Relaxed crystal structures

URu2Sn (Fm-3m), relaxed in PBE:
{"group": "Fm-3m", "cell": {"a": 6.647}, "sites": [["U", "4a", 0, 0, 0], ["Sn", "4b", 0.5, 0.5, 0.5], ["Ru", "8c", 0.25, 0.25, 0.25]]}

U4Tc7Ge6 (Im-3m), relaxed in PBE:
{"group": "Im-3m", "cell": {"a": 8.332}, "sites": [["U", "8c", 0.25, 0.25, 0.25], ["Tc", "2a", 0, 0, 0], ["Tc", "12d", 0.25, 0, 0.5], ["Ge", "12e", 0.3076, 0, 0]]}

UTc2Ga (Fm-3m), relaxed in PBE:
{"group": "Fm-3m", "cell": {"a": 6.463}, "sites": [["U", "4a", 0, 0, 0], ["Ga", "4b", 0.5, 0.5, 0.5], ["Tc", "8c", 0.25, 0.25, 0.25]]}

UTcRuGa (F-43m), relaxed in PBE:
{"group": "F-43m", "cell": {"a": 6.46}, "sites": [["U", "4a", 0, 0, 0], ["Ga", "4b", 0.5, 0.5, 0.5], ["Tc", "4c", 0.25, 0.25, 0.25], ["Ru", "4d", 0.75, 0.75, 0.75]]}

UTc2Ga (P63/mmc), relaxed in PBE:
{"group": "P6_3/mmc", "cell": {"a": 4.689, "c": 7.901}, "sites": [["U", "2c", "1/3", "2/3", 0.25], ["Ga", "2a", 0, 0, 0], ["Tc", "4f", "1/3", "2/3", 0.5429]]}

UTc2Sn (P63/mmc), relaxed in PBE:
{"group": "P6_3/mmc", "cell": {"a": 4.885, "c": 7.831}, "sites": [["U", "2c", "1/3", "2/3", 0.25], ["Sn", "2a", 0, 0, 0], ["Tc", "4f", "1/3", "2/3", 0.5463]]}

UPt2Sn (P63/mmc), relaxed in PBE:
{"group": "P6_3/mmc", "cell": {"a": 4.599, "c": 9.072}, "sites": [["U", "2c", "1/3", "2/3", 0.25], ["Sn", "2a", 0, 0, 0], ["Pt", "4f", "1/3", "2/3", 0.5921]]}
